Relaxed structures from a DFT study of these cases:
- atomic Cl on the Si-terminated tetragonal MoSi2(112) surface; 1.2 Cl atoms/nm²
- subsurface interstitial Cl under the Si-terminated tetragonal MoSi2(112) surface; 1.2 Cl atoms/nm²
- inward diffusion of Cl at the Si-terminated tetragonal MoSi2(112) surface; 1.2 Cl atoms/nm²
- outward diffusion of Cl at the Si-terminated tetragonal MoSi2(112) surface; 1.2 Cl atoms/nm²
- the transition state for diffusion of Cl into the Si-terminated tetragonal MoSi2(112) surface; 1.2 Cl atoms/nm²

They can include metastable forms, forms that only their symmetry keeps from distorting, and reference structures, such as a clean host or a free molecule. Many lattices were held, and may come from another functional. Learned potentials proposed many of the starting structures, and made any amorphous part.

A slab (1 Cl, 20 Mo and 48 Si atoms), relaxed in rev-vdW-DF2 with the first 20 atoms held:
69
Lattice="9.0932 0 0 -4.5466 9.0856 0 0 0 24" pbc="T T F"
Si 2.273 3.452 5.5
Si 6.82 3.452 5.5
Si -2.273 7.995 5.5
Si 2.273 7.995 5.5
Si 0 2.289 6.172
Si 4.546 2.289 6.172
Si 0 6.832 6.172
Si 4.546 6.832 6.172
Mo 2.273 1.168 6.82
Mo 6.82 1.168 6.82
Mo -2.273 5.711 6.82
Mo 2.273 5.711 6.82
Si 0 0.047 7.468
Si 4.546 0.047 7.468
Si 0 4.59 7.468
Si 4.546 4.59 7.468
Si 2.273 3.426 8.141
Si 6.82 3.426 8.141
Si -2.273 7.969 8.141
Si 2.273 7.969 8.141
Mo 0 2.294 8.791
Mo 4.547 2.294 8.791
Mo 0 6.836 8.79
Mo 4.547 6.837 8.791
Si 2.273 1.163 9.403
Si 6.82 1.163 9.404
Si -2.273 5.706 9.404
Si 2.273 5.705 9.403
Si -0.001 0.009 10.1
Si 4.547 0.009 10.1
Si 0.001 4.55 10.099
Si 4.546 4.551 10.099
Mo 2.273 3.423 10.743
Mo 6.819 3.424 10.744
Mo -2.274 7.966 10.744
Mo 2.271 7.964 10.74
Si 0.002 2.304 11.433
Si 4.546 2.305 11.434
Si 0 6.846 11.431
Si 4.549 6.848 11.434
Si 2.273 1.142 12.081
Si 6.819 1.142 12.082
Si -2.275 5.684 12.084
Si 2.275 5.684 12.075
Mo -0.008 0.015 12.71
Mo 4.55 0.014 12.713
Mo -0.002 4.557 12.717
Mo 4.543 4.558 12.718
Si 2.271 3.402 13.304
Si 6.831 3.399 13.293
Si -2.272 7.943 13.3
Si 2.282 7.947 13.296
Si -0.002 2.291 14.237
Si 4.516 2.291 14.216
Si -0.015 6.834 14.193
Si 4.535 6.837 14.205
Mo 2.266 1.12 14.615
Mo 6.816 1.111 14.647
Mo -2.274 5.656 14.646
Mo 2.27 5.661 14.628
Si 4.494 0.033 15.322
Si 9.054 0.023 15.32
Si -0.025 4.568 15.313
Si 4.477 4.571 15.32
Si 6.595 3.334 15.745
Si -2.423 7.897 15.763
Si 2.079 7.861 15.761
Si 2.071 3.323 15.905
Cl 2.137 3.315 18.009

A slab (1 Cl, 20 Mo and 48 Si atoms), relaxed in rev-vdW-DF2 with the first 20 atoms held:
69
Lattice="9.0932 0 0 -4.5466 9.0856 0 0 0 24" pbc="T T F"
Si 2.273 3.452 5.5
Si 6.82 3.452 5.5
Si -2.273 7.995 5.5
Si 2.273 7.995 5.5
Si 0 2.289 6.172
Si 4.546 2.289 6.172
Si 0 6.832 6.172
Si 4.546 6.832 6.172
Mo 2.273 1.168 6.82
Mo 6.82 1.168 6.82
Mo -2.273 5.711 6.82
Mo 2.273 5.711 6.82
Si 0 0.047 7.468
Si 4.546 0.047 7.468
Si 0 4.59 7.468
Si 4.546 4.59 7.468
Si 2.273 3.426 8.141
Si 6.82 3.426 8.141
Si -2.273 7.969 8.141
Si 2.273 7.969 8.141
Mo 0.001 2.294 8.79
Mo 4.547 2.294 8.791
Mo 0 6.836 8.79
Mo 4.547 6.837 8.79
Si 2.273 1.163 9.403
Si 6.82 1.163 9.404
Si -2.273 5.706 9.404
Si 2.274 5.705 9.403
Si 0 0.009 10.101
Si 4.549 0.008 10.099
Si 0.001 4.55 10.099
Si 4.546 4.55 10.098
Mo 2.273 3.423 10.743
Mo 6.821 3.424 10.743
Mo -2.273 7.966 10.744
Mo 2.274 7.964 10.739
Si 0 2.304 11.434
Si 4.543 2.304 11.434
Si 0 6.847 11.432
Si 4.549 6.846 11.433
Si 2.274 1.142 12.082
Si 6.82 1.142 12.081
Si -2.274 5.684 12.084
Si 2.272 5.684 12.075
Mo -0.007 0.015 12.711
Mo 4.551 0.013 12.711
Mo 0.002 4.559 12.718
Mo 4.547 4.556 12.715
Si 2.27 3.402 13.303
Si 6.806 3.399 13.292
Si -2.266 7.943 13.301
Si 2.282 7.947 13.296
Si 0.027 2.291 14.225
Si 4.545 2.292 14.235
Si -0.01 6.834 14.195
Si 4.539 6.839 14.204
Mo 2.273 1.12 14.617
Mo 6.816 1.111 14.645
Mo -2.272 5.657 14.646
Mo 2.277 5.661 14.627
Si 4.507 0.022 15.318
Si 9.064 0.029 15.32
Si 0.063 4.568 15.321
Si 4.566 4.566 15.31
Si 7.022 3.335 15.745
Si -2.419 7.898 15.764
Si 2.113 7.862 15.764
Si 2.463 3.325 15.905
Cl 2.397 3.31 18.009

A slab (1 Cl, 20 Mo and 48 Si atoms), relaxed in rev-vdW-DF2 with the first 20 atoms held:
69
Lattice="9.0932 0 0 -4.5466 9.0856 0 0 0 24" pbc="T T F"
Si 2.273 3.452 5.5
Si 6.82 3.452 5.5
Si -2.273 7.995 5.5
Si 2.273 7.995 5.5
Si 0 2.289 6.172
Si 4.546 2.289 6.172
Si 0 6.832 6.172
Si 4.546 6.832 6.172
Mo 2.273 1.168 6.82
Mo 6.82 1.168 6.82
Mo -2.273 5.711 6.82
Mo 2.273 5.711 6.82
Si 0 0.047 7.468
Si 4.546 0.047 7.468
Si 0 4.59 7.468
Si 4.546 4.59 7.468
Si 2.273 3.426 8.141
Si 6.82 3.426 8.141
Si -2.273 7.969 8.141
Si 2.273 7.969 8.141
Mo 0.001 2.295 8.799
Mo 4.548 2.294 8.809
Mo 0.001 6.835 8.788
Mo 4.546 6.836 8.806
Si 2.275 1.16 9.399
Si 6.818 1.166 9.403
Si -2.274 5.698 9.402
Si 2.274 5.7 9.397
Si 4.544 0.015 10.114
Si 9.09 0.004 10.095
Si 0.003 4.54 10.126
Si 4.553 4.537 10.098
Mo 2.267 3.418 10.757
Mo 6.831 3.42 10.772
Mo -2.269 7.963 10.755
Mo 2.264 7.967 10.757
Si -0.003 6.827 11.324
Si 0.001 2.286 11.407
Si 4.557 6.834 11.416
Si 4.552 2.289 11.454
Si 2.285 1.138 12.084
Si 6.789 1.147 12.086
Si -2.274 5.68 12.07
Si 2.307 5.682 12.053
Mo 4.545 0.006 12.733
Mo 9.081 0.014 12.707
Mo 0.009 4.567 12.739
Mo 4.554 4.552 12.718
Si 2.345 3.409 13.315
Si -2.338 8.001 13.338
Si 2.35 7.957 13.327
Si 6.811 3.431 13.421
Si -0.123 2.238 14.033
Si 4.493 2.307 14.18
Cl 0.049 6.58 14.159
Si 4.569 6.814 14.167
Mo 6.757 1.074 14.646
Mo 2.211 1.16 14.629
Mo -2.278 5.701 14.638
Mo 2.348 5.687 14.595
Si 9.029 0.095 15.304
Si 4.43 0.185 15.45
Si 4.522 4.614 15.367
Si 1.244 3.579 15.539
Si 6.448 3.262 15.948
Si -2.632 7.947 15.885
Si 2.449 7.874 15.869
Si -0.799 4.598 16.522
Si -0.863 6.951 16.988

A slab (1 Cl, 20 Mo and 48 Si atoms), relaxed in rev-vdW-DF2 with the first 20 atoms held:
69
Lattice="9.0932 0 0 -4.5466 9.0856 0 0 0 24" pbc="T T F"
Si 2.273 3.452 5.5
Si 6.82 3.452 5.5
Si -2.273 7.995 5.5
Si 2.273 7.995 5.5
Si 0 2.289 6.172
Si 4.546 2.289 6.172
Si 0 6.832 6.172
Si 4.546 6.832 6.172
Mo 2.273 1.168 6.82
Mo 6.82 1.168 6.82
Mo -2.273 5.711 6.82
Mo 2.273 5.711 6.82
Si 0 0.047 7.468
Si 4.546 0.047 7.468
Si 0 4.59 7.468
Si 4.546 4.59 7.468
Si 2.273 3.426 8.141
Si 6.82 3.426 8.141
Si -2.273 7.969 8.141
Si 2.273 7.969 8.141
Mo -0.01 2.292 8.807
Mo 0.007 6.827 8.784
Mo 4.555 6.827 8.802
Mo 4.551 2.273 8.875
Si -2.325 5.68 9.401
Si 2.291 5.709 9.444
Si 2.204 1.21 9.457
Si 6.821 1.164 9.465
Si 4.333 0.011 9.838
Si 0.003 0.051 10.137
Si 0.053 4.434 10.054
Si 4.539 4.559 10.16
Mo -2.37 7.96 10.727
Mo 2.45 7.972 10.739
Mo 2.27 3.434 10.811
Mo 6.829 3.45 10.82
Si -0.357 6.482 11.187
Si 0.025 2.323 11.512
Si 4.546 6.874 11.499
Si 4.552 2.361 11.63
Cl 0.482 8.374 11.805
Si 2.382 1.163 12.234
Si -2.397 5.737 12.226
Si 2.291 5.744 12.151
Si 6.865 1.272 12.269
Mo 0.028 0.105 12.802
Mo 4.527 4.603 12.784
Mo -0.004 4.664 12.77
Si 2.261 3.495 13.437
Si -2.319 8.037 13.37
Si 6.822 3.504 13.454
Si 2.574 7.968 13.517
Mo 4.521 0.286 13.704
Si -0.031 6.794 14.241
Si 0.006 2.39 14.29
Si 4.541 2.599 14.506
Mo 2.26 5.76 14.748
Si 4.608 7.086 14.658
Mo 6.872 1.27 14.841
Mo -2.275 5.748 14.751
Mo 2.241 1.285 14.861
Si -0.006 4.617 15.398
Si 4.534 4.767 15.438
Si 0.008 0.226 15.549
Si -1.606 8.066 15.759
Si 1.517 8.057 15.759
Si 2.192 3.517 15.993
Si 6.853 3.493 15.989
Si 4.546 0.782 16.443

A slab (1 Cl, 20 Mo and 48 Si atoms), relaxed in rev-vdW-DF2 with the first 20 atoms held:
69
Lattice="9.0932 0 0 -4.5466 9.0856 0 0 0 24" pbc="T T F"
Si 2.273 3.452 5.5
Si 6.82 3.452 5.5
Si -2.273 7.995 5.5
Si 2.273 7.995 5.5
Si 0 2.289 6.172
Si 4.546 2.289 6.172
Si 0 6.832 6.172
Si 4.546 6.832 6.172
Mo 2.273 1.168 6.82
Mo 6.82 1.168 6.82
Mo -2.273 5.711 6.82
Mo 2.273 5.711 6.82
Si 0 0.047 7.468
Si 4.546 0.047 7.468
Si 0 4.59 7.468
Si 4.546 4.59 7.468
Si 2.273 3.426 8.141
Si 6.82 3.426 8.141
Si -2.273 7.969 8.141
Si 2.273 7.969 8.141
Mo 0.03 2.295 8.824
Mo 4.536 2.292 8.847
Mo 4.53 6.819 8.84
Mo -0.002 6.855 8.818
Si -2.208 5.725 9.335
Si 6.814 1.122 9.416
Si 2.269 1.167 9.441
Si 2.179 5.756 9.445
Si 4.236 4.538 9.805
Si 0.007 0.027 10.115
Si -0.004 4.531 10.149
Si 4.513 0.019 10.15
Mo 6.941 3.244 10.708
Mo -2.287 7.967 10.807
Mo 2.229 7.975 10.792
Mo 2.273 3.431 10.875
Si 0.093 6.838 11.409
Si -0.021 2.267 11.521
Si 4.412 7.038 11.512
Si 4.514 2.258 11.551
Cl 5.561 4.795 11.564
Si 2.217 1.118 12.161
Si 6.754 1.126 12.169
Si 2.276 5.658 12.208
Si -1.902 6.07 12.398
Mo 9.032 0.038 12.814
Mo -0.05 4.518 12.796
Mo -0.073 9.059 12.789
Mo 4.279 4.458 13.344
Si 6.838 3.342 13.423
Si 2.188 7.935 13.427
Si 2.11 3.319 13.491
Si -2.416 8.047 13.527
Si 4.389 2.13 14.227
Si 4.462 6.869 14.312
Si -0.123 2.287 14.44
Si -0.081 6.845 14.386
Mo 6.72 1.071 14.745
Mo 2.155 1.076 14.79
Mo -2.359 5.67 14.785
Mo 2.148 5.668 14.801
Si -0.076 9.062 15.431
Si 4.451 9.077 15.44
Si -0.154 4.574 15.471
Si 6.053 3.316 15.748
Si 4.361 4.909 15.949
Si 2.002 3.321 15.964
Si -2.227 7.866 16.035
Si 2.301 7.882 15.953

A slab (1 Cl, 20 Mo and 48 Si atoms), relaxed in rev-vdW-DF2 with the first 20 atoms held:
69
Lattice="9.0932 0 0 -4.5466 9.0856 0 0 0 24" pbc="T T F"
Si 2.273 3.452 5.5
Si 6.82 3.452 5.5
Si -2.273 7.995 5.5
Si 2.273 7.995 5.5
Si 0 2.289 6.172
Si 4.546 2.289 6.172
Si 0 6.832 6.172
Si 4.546 6.832 6.172
Mo 2.273 1.168 6.82
Mo 6.82 1.168 6.82
Mo -2.273 5.711 6.82
Mo 2.273 5.711 6.82
Si 0 0.047 7.468
Si 4.546 0.047 7.468
Si 0 4.59 7.468
Si 4.546 4.59 7.468
Si 2.273 3.426 8.141
Si 6.82 3.426 8.141
Si -2.273 7.969 8.141
Si 2.273 7.969 8.141
Mo 0.004 2.296 8.805
Mo 4.543 2.298 8.809
Mo -0.001 6.839 8.807
Mo 4.546 6.838 8.803
Si 2.276 1.162 9.397
Si 6.819 1.168 9.402
Si -2.273 5.701 9.404
Si 2.273 5.707 9.395
Si -0.001 0.001 10.102
Si 4.549 0.007 10.101
Si -0.003 4.557 10.09
Si 4.552 4.553 10.09
Mo 2.274 3.428 10.769
Mo 6.82 3.43 10.765
Mo -2.277 7.959 10.76
Mo 2.279 7.982 10.759
Si -0.012 2.294 11.384
Si 4.56 2.302 11.424
Si 4.561 6.839 11.425
Si -0.01 6.855 11.44
Si 2.291 1.072 12.022
Si 2.273 5.76 12.027
Si 6.806 1.145 12.094
Si -2.274 5.677 12.092
Mo 0.002 0.02 12.75
Mo 4.549 0.018 12.73
Mo 0.007 4.535 12.724
Mo 4.545 4.56 12.723
Si 2.277 7.952 13.34
Cl 2.261 3.427 13.387
Si 6.793 3.415 13.388
Si -2.269 7.952 13.36
Si -0.109 2.248 14.019
Si 4.547 6.814 14.186
Si -0.003 6.854 14.205
Si 4.602 2.26 14.306
Mo 2.268 1.15 14.603
Mo 2.273 5.629 14.606
Mo 6.815 1.094 14.668
Mo -2.251 5.638 14.662
Si 0.007 4.55 15.331
Si -0.036 9.084 15.336
Si 4.558 4.566 15.363
Si -4.535 9.068 15.389
Si 2.168 7.842 15.85
Si -2.31 7.906 15.876
Si 6.711 3.349 16.018
Si 2.55 3.339 16.227
Si 0.15 2.226 16.486

A slab (1 Cl, 20 Mo and 48 Si atoms), relaxed in rev-vdW-DF2 with the first 20 atoms held:
69
Lattice="9.0932 0 0 -4.5466 9.0856 0 0 0 24" pbc="T T F"
Si 2.273 3.452 5.5
Si 6.82 3.452 5.5
Si -2.273 7.995 5.5
Si 2.273 7.995 5.5
Si 0 2.289 6.172
Si 4.546 2.289 6.172
Si 0 6.832 6.172
Si 4.546 6.832 6.172
Mo 2.273 1.168 6.82
Mo 6.82 1.168 6.82
Mo -2.273 5.711 6.82
Mo 2.273 5.711 6.82
Si 0 0.047 7.468
Si 4.546 0.047 7.468
Si 0 4.59 7.468
Si 4.546 4.59 7.468
Si 2.273 3.426 8.141
Si 6.82 3.426 8.141
Si -2.273 7.969 8.141
Si 2.273 7.969 8.141
Mo 0.005 2.298 8.814
Mo 4.55 2.301 8.811
Mo 0.004 6.84 8.822
Mo 4.54 6.834 8.798
Si 2.269 1.164 9.306
Si 6.821 1.166 9.41
Si -2.269 5.688 9.374
Si 2.259 5.704 9.414
Si -0.012 0.033 10.111
Si 4.545 0.02 10.096
Si 0.03 4.541 10.111
Si 4.563 4.518 10.099
Mo -2.279 7.938 10.731
Mo 2.286 3.43 10.827
Mo 6.84 3.42 10.763
Mo 2.256 7.987 10.788
Si 4.371 6.777 11.266
Si 0.023 2.326 11.514
Si 4.578 2.353 11.532
Si 0.018 6.884 11.496
Si 2.34 1.131 11.723
Si -2.048 5.557 11.965
Si 6.813 1.166 12.128
Si 2.267 5.698 12.176
Mo 4.564 0.048 12.703
Mo -0.002 0.051 12.692
Mo 0.049 4.556 12.791
Mo 4.566 4.594 12.758
Si -3.3 7.059 13.054
Si 6.831 3.438 13.391
Si 2.331 8.008 13.398
Si 2.322 3.425 13.606
Cl 2.319 0.089 13.796
Si 0.072 2.337 14.339
Si 4.527 2.327 14.312
Si -0.044 6.95 14.259
Mo 6.831 1.187 14.71
Mo 2.281 5.767 14.73
Mo -2.263 5.727 14.799
Si 4.496 7.053 15.048
Si 0.036 4.637 15.382
Si 4.576 4.581 15.359
Si 4.597 0.233 15.561
Si -0.05 0.278 15.709
Mo 2.268 1.381 15.665
Si 6.976 3.393 15.886
Si 2.024 7.965 15.916
Si -1.992 7.888 16.203
Si 2.359 3.742 16.294

A slab (1 Cl, 20 Mo and 48 Si atoms), relaxed in rev-vdW-DF2 with the first 20 atoms held:
69
Lattice="9.0932 0 0 -4.5466 9.0856 0 0 0 24" pbc="T T F"
Si 2.273 3.452 5.5
Si 6.82 3.452 5.5
Si -2.273 7.995 5.5
Si 2.273 7.995 5.5
Si 0 2.289 6.172
Si 4.546 2.289 6.172
Si 0 6.832 6.172
Si 4.546 6.832 6.172
Mo 2.273 1.168 6.82
Mo 6.82 1.168 6.82
Mo -2.273 5.711 6.82
Mo 2.273 5.711 6.82
Si 0 0.047 7.468
Si 4.546 0.047 7.468
Si 0 4.59 7.468
Si 4.546 4.59 7.468
Si 2.273 3.426 8.141
Si 6.82 3.426 8.141
Si -2.273 7.969 8.141
Si 2.273 7.969 8.141
Mo -0.001 2.297 8.807
Mo 4.546 2.295 8.803
Mo -0.004 6.841 8.81
Mo 4.55 6.839 8.805
Si 2.273 1.163 9.395
Si 6.82 1.159 9.404
Si -2.271 5.705 9.397
Si 2.272 5.711 9.402
Si -0.003 0.014 10.089
Si 4.551 0.01 10.091
Si 4.546 4.544 10.103
Si 0.002 4.55 10.102
Mo 2.279 3.44 10.76
Mo 6.816 3.417 10.759
Mo -2.273 7.971 10.768
Mo 2.274 7.973 10.766
Si -0.011 2.313 11.439
Si 4.56 2.296 11.425
Si 0.013 6.845 11.424
Si 4.534 6.838 11.384
Si 2.273 1.218 12.028
Si -2.258 5.614 12.022
Si 6.82 1.135 12.092
Si 2.258 5.689 12.094
Mo 4.544 0.018 12.725
Mo -0.001 4.561 12.731
Mo 4.548 4.563 12.749
Mo -4.537 9.077 12.723
Si 2.274 3.411 13.341
Si 6.821 3.409 13.359
Cl -2.283 7.97 13.388
Si 2.248 7.959 13.39
Si 4.445 6.79 14.017
Si -0.003 2.313 14.207
Si 4.548 2.272 14.189
Si 0.054 6.803 14.31
Mo 2.27 1.085 14.609
Mo -2.278 5.689 14.606
Mo 6.84 1.101 14.662
Mo 2.272 5.642 14.665
Si -0.001 0.006 15.329
Si -0.02 4.544 15.337
Si 4.549 0.019 15.363
Si 4.563 4.525 15.389
Si 2.221 3.3 15.852
Si 6.826 3.368 15.875
Si 2.136 7.894 16.024
Si -2.073 7.892 16.219
Si 4.571 6.761 16.498

A slab (1 Cl, 20 Mo and 48 Si atoms), relaxed in rev-vdW-DF2 with the first 20 atoms held:
69
Lattice="9.0932 0 0 -4.5466 9.0856 0 0 0 24" pbc="T T F"
Si 2.273 3.452 5.5
Si 6.82 3.452 5.5
Si -2.273 7.995 5.5
Si 2.273 7.995 5.5
Si 0 2.289 6.172
Si 4.546 2.289 6.172
Si 0 6.832 6.172
Si 4.546 6.832 6.172
Mo 2.273 1.168 6.82
Mo 6.82 1.168 6.82
Mo -2.273 5.711 6.82
Mo 2.273 5.711 6.82
Si 0 0.047 7.468
Si 4.546 0.047 7.468
Si 0 4.59 7.468
Si 4.546 4.59 7.468
Si 2.273 3.426 8.141
Si 6.82 3.426 8.141
Si -2.273 7.969 8.141
Si 2.273 7.969 8.141
Mo 0.005 2.298 8.786
Mo 4.539 2.296 8.789
Mo -0.007 6.84 8.796
Mo 4.55 6.84 8.787
Si 2.272 1.167 9.412
Si 6.817 1.161 9.397
Si -2.266 5.707 9.375
Si 2.271 5.71 9.414
Si 0.003 0.012 10.094
Si 4.54 0.007 10.097
Si 0.012 4.556 10.109
Si 4.544 4.553 10.099
Mo 6.818 3.415 10.723
Mo 2.275 7.969 10.734
Mo 2.282 3.435 10.768
Mo -2.285 7.949 10.785
Si -0.011 2.307 11.434
Si 4.552 2.293 11.439
Si 4.501 6.861 11.432
Si 0.03 6.86 11.452
Si -2.369 5.634 11.928
Si 6.804 1.125 12.067
Si 2.263 1.168 12.087
Si 2.256 5.695 12.14
Mo 9.053 0.041 12.696
Mo 4.541 0.061 12.677
Mo 0.022 4.516 12.683
Mo 4.566 4.557 12.713
Si 6.807 3.335 13.289
Si 2.158 7.902 13.346
Si -2.322 8.06 13.331
Si 2.284 3.403 13.367
Si 4.529 6.861 14.052
Si 4.589 2.344 14.247
Si 0.021 2.362 14.204
Cl -1.24 5.971 14.176
Mo 2.309 1.073 14.658
Mo 6.816 1.097 14.652
Mo 2.378 5.619 14.735
Si -0.032 0.162 15.283
Si -0.011 9.027 15.256
Si 4.766 4.676 15.387
Si 0.285 4.34 15.641
Si -2.94 7.65 15.803
Si 2.225 7.875 15.829
Si 2.672 3.267 15.859
Si 6.869 3.067 16.093
Mo -1.896 5.428 16.379
Si 0.25 6.732 16.444

A slab (1 Cl, 20 Mo and 48 Si atoms), relaxed in rev-vdW-DF2 with the first 20 atoms held:
69
Lattice="9.0932 0 0 -4.5466 9.0856 0 0 0 24" pbc="T T F"
Si 2.273 3.452 5.5
Si 6.82 3.452 5.5
Si -2.273 7.995 5.5
Si 2.273 7.995 5.5
Si 0 2.289 6.172
Si 4.546 2.289 6.172
Si 0 6.832 6.172
Si 4.546 6.832 6.172
Mo 2.273 1.168 6.82
Mo 6.82 1.168 6.82
Mo -2.273 5.711 6.82
Mo 2.273 5.711 6.82
Si 0 0.047 7.468
Si 4.546 0.047 7.468
Si 0 4.59 7.468
Si 4.546 4.59 7.468
Si 2.273 3.426 8.141
Si 6.82 3.426 8.141
Si -2.273 7.969 8.141
Si 2.273 7.969 8.141
Mo -0.004 2.297 8.806
Mo 4.551 2.294 8.799
Mo -0.001 6.838 8.795
Mo 4.548 6.834 8.784
Si 2.271 1.164 9.411
Si 6.822 1.162 9.39
Si -2.272 5.707 9.388
Si 2.27 5.699 9.397
Si 0.009 0.006 10.103
Si 4.55 0.004 10.079
Si -0.004 4.564 10.138
Si 4.538 4.554 10.103
Mo 2.295 7.961 10.735
Mo 2.259 3.416 10.767
Mo 6.827 3.419 10.779
Mo -2.288 7.959 10.764
Si 0.005 2.304 11.446
Si 4.517 2.29 11.408
Si 4.528 6.834 11.402
Si -0.009 6.86 11.441
Si 6.855 1.062 12.026
Si -2.305 5.687 11.977
Si 2.294 1.144 12.115
Si 2.235 5.684 12.085
Mo 4.568 0.006 12.66
Mo 0.042 4.599 12.723
Mo 4.487 4.571 12.683
Mo -4.528 9.084 12.762
Si 6.457 3.106 13.248
Si 2.36 3.404 13.346
Si 2.259 7.927 13.303
Si -2.223 7.958 13.352
Si -0.077 2.225 14.095
Si 4.57 6.723 14.082
Si 0.126 6.922 14.1
Cl -1.73 4.804 14.385
Mo 2.317 1.103 14.64
Si 4.494 2.557 14.612
Mo 6.822 1.088 14.66
Mo 2.232 5.657 14.714
Si 4.574 0.132 15.259
Si 0.153 0.041 15.401
Si 1.546 3.291 15.619
Si 4.558 4.771 15.632
Si -1.76 7.596 15.737
Si 2.748 7.844 15.719
Si 6.955 2.845 16.362
Si 0.339 5.321 16.416
Mo -2.068 5.236 16.614

A slab (1 Cl, 20 Mo and 48 Si atoms), relaxed in rev-vdW-DF2 with the first 20 atoms held:
69
Lattice="9.0932 0 0 -4.5466 9.0856 0 0 0 24" pbc="T T F"
Si 2.273 3.452 5.5
Si 6.82 3.452 5.5
Si -2.273 7.995 5.5
Si 2.273 7.995 5.5
Si 0 2.289 6.172
Si 4.546 2.289 6.172
Si 0 6.832 6.172
Si 4.546 6.832 6.172
Mo 2.273 1.168 6.82
Mo 6.82 1.168 6.82
Mo -2.273 5.711 6.82
Mo 2.273 5.711 6.82
Si 0 0.047 7.468
Si 4.546 0.047 7.468
Si 0 4.59 7.468
Si 4.546 4.59 7.468
Si 2.273 3.426 8.141
Si 6.82 3.426 8.141
Si -2.273 7.969 8.141
Si 2.273 7.969 8.141
Mo 0 2.296 8.79
Mo 4.548 2.294 8.79
Mo 0.002 6.836 8.789
Mo 4.546 6.837 8.796
Si 2.271 1.162 9.404
Si 6.822 1.163 9.404
Si -2.272 5.702 9.408
Si 2.271 5.701 9.404
Si 0.002 0.004 10.09
Si 4.543 0.005 10.093
Si -0.001 4.552 10.126
Si 4.547 4.552 10.09
Mo 2.273 3.42 10.755
Mo 6.819 3.42 10.769
Mo -2.27 7.971 10.751
Mo 2.273 7.975 10.756
Si -0.001 2.283 11.401
Si 4.544 2.305 11.378
Si 0.002 6.826 11.382
Si 4.547 6.841 11.424
Si 2.261 1.143 12.089
Si 6.825 1.142 12.078
Si -2.287 5.684 12.097
Si 2.281 5.694 12.089
Mo 0.008 0.004 12.707
Mo 4.53 0.01 12.722
Mo 0.001 4.552 12.683
Mo 4.544 4.554 12.696
Si 2.261 3.436 13.333
Si -2.253 7.937 13.335
Si 2.253 7.969 13.349
Si 6.852 3.43 13.398
Si 4.587 2.302 13.944
Si -0.002 6.716 13.988
Si -0.048 2.264 14.062
Si 4.546 6.831 14.164
Mo 6.782 1.076 14.645
Mo 2.301 1.143 14.684
Mo -2.299 5.672 14.717
Mo 2.298 5.681 14.677
Si -0.022 0.096 15.284
Si 4.534 4.544 15.308
Si -0.013 9.014 15.323
Si 2.008 3.429 15.767
Si -2.52 7.888 15.843
Si 2.416 7.904 15.87
Si 4.424 2.225 16.338
Cl -1.483 3.973 16.362
Si -0.021 6.739 16.392

A slab (1 Cl, 20 Mo and 48 Si atoms), relaxed in rev-vdW-DF2 with the first 20 atoms held:
69
Lattice="9.0932 0 0 -4.5466 9.0856 0 0 0 24" pbc="T T F"
Si 2.273 3.452 5.5
Si 6.82 3.452 5.5
Si -2.273 7.995 5.5
Si 2.273 7.995 5.5
Si 0 2.289 6.172
Si 4.546 2.289 6.172
Si 0 6.832 6.172
Si 4.546 6.832 6.172
Mo 2.273 1.168 6.82
Mo 6.82 1.168 6.82
Mo -2.273 5.711 6.82
Mo 2.273 5.711 6.82
Si 0 0.047 7.468
Si 4.546 0.047 7.468
Si 0 4.59 7.468
Si 4.546 4.59 7.468
Si 2.273 3.426 8.141
Si 6.82 3.426 8.141
Si -2.273 7.969 8.141
Si 2.273 7.969 8.141
Mo 0.001 2.296 8.805
Mo 4.546 2.295 8.804
Mo -0.004 6.841 8.808
Mo 4.551 6.839 8.807
Si 2.273 1.164 9.396
Si 6.82 1.158 9.402
Si -2.271 5.706 9.396
Si 2.272 5.71 9.401
Si -0.003 0.014 10.09
Si 4.551 0.011 10.091
Si 0.001 4.549 10.1
Si 4.547 4.545 10.106
Mo 2.279 3.439 10.758
Mo 6.817 3.415 10.754
Mo -2.273 7.973 10.767
Mo 2.274 7.974 10.765
Si -0.011 2.312 11.442
Si 4.559 2.301 11.428
Si 0.014 6.842 11.42
Si 4.532 6.839 11.395
Si 2.274 1.22 12.033
Si -2.263 5.612 12.014
Si 6.819 1.136 12.09
Si 2.261 5.688 12.09
Mo 4.541 0.018 12.731
Mo -0.005 4.56 12.724
Mo -4.531 9.073 12.731
Mo 4.552 4.562 12.753
Si 2.262 3.415 13.337
Si 6.821 3.409 13.353
Cl -2.272 7.97 13.367
Si 2.258 7.957 13.375
Si 4.474 6.789 14.073
Si -0.001 2.312 14.22
Si 4.553 2.286 14.185
Si 0.054 6.805 14.303
Mo 2.262 1.082 14.622
Mo 2.272 5.646 14.645
Mo -2.253 5.682 14.59
Mo 6.828 1.112 14.651
Si 0.016 4.544 15.336
Si 4.527 9.074 15.34
Si 4.523 0.023 15.363
Si 4.585 4.583 15.432
Si 2.391 3.3 15.831
Si 6.913 3.382 15.862
Si 2.039 7.901 15.982
Si -2.216 7.865 16.171
Si 4.161 6.792 16.62
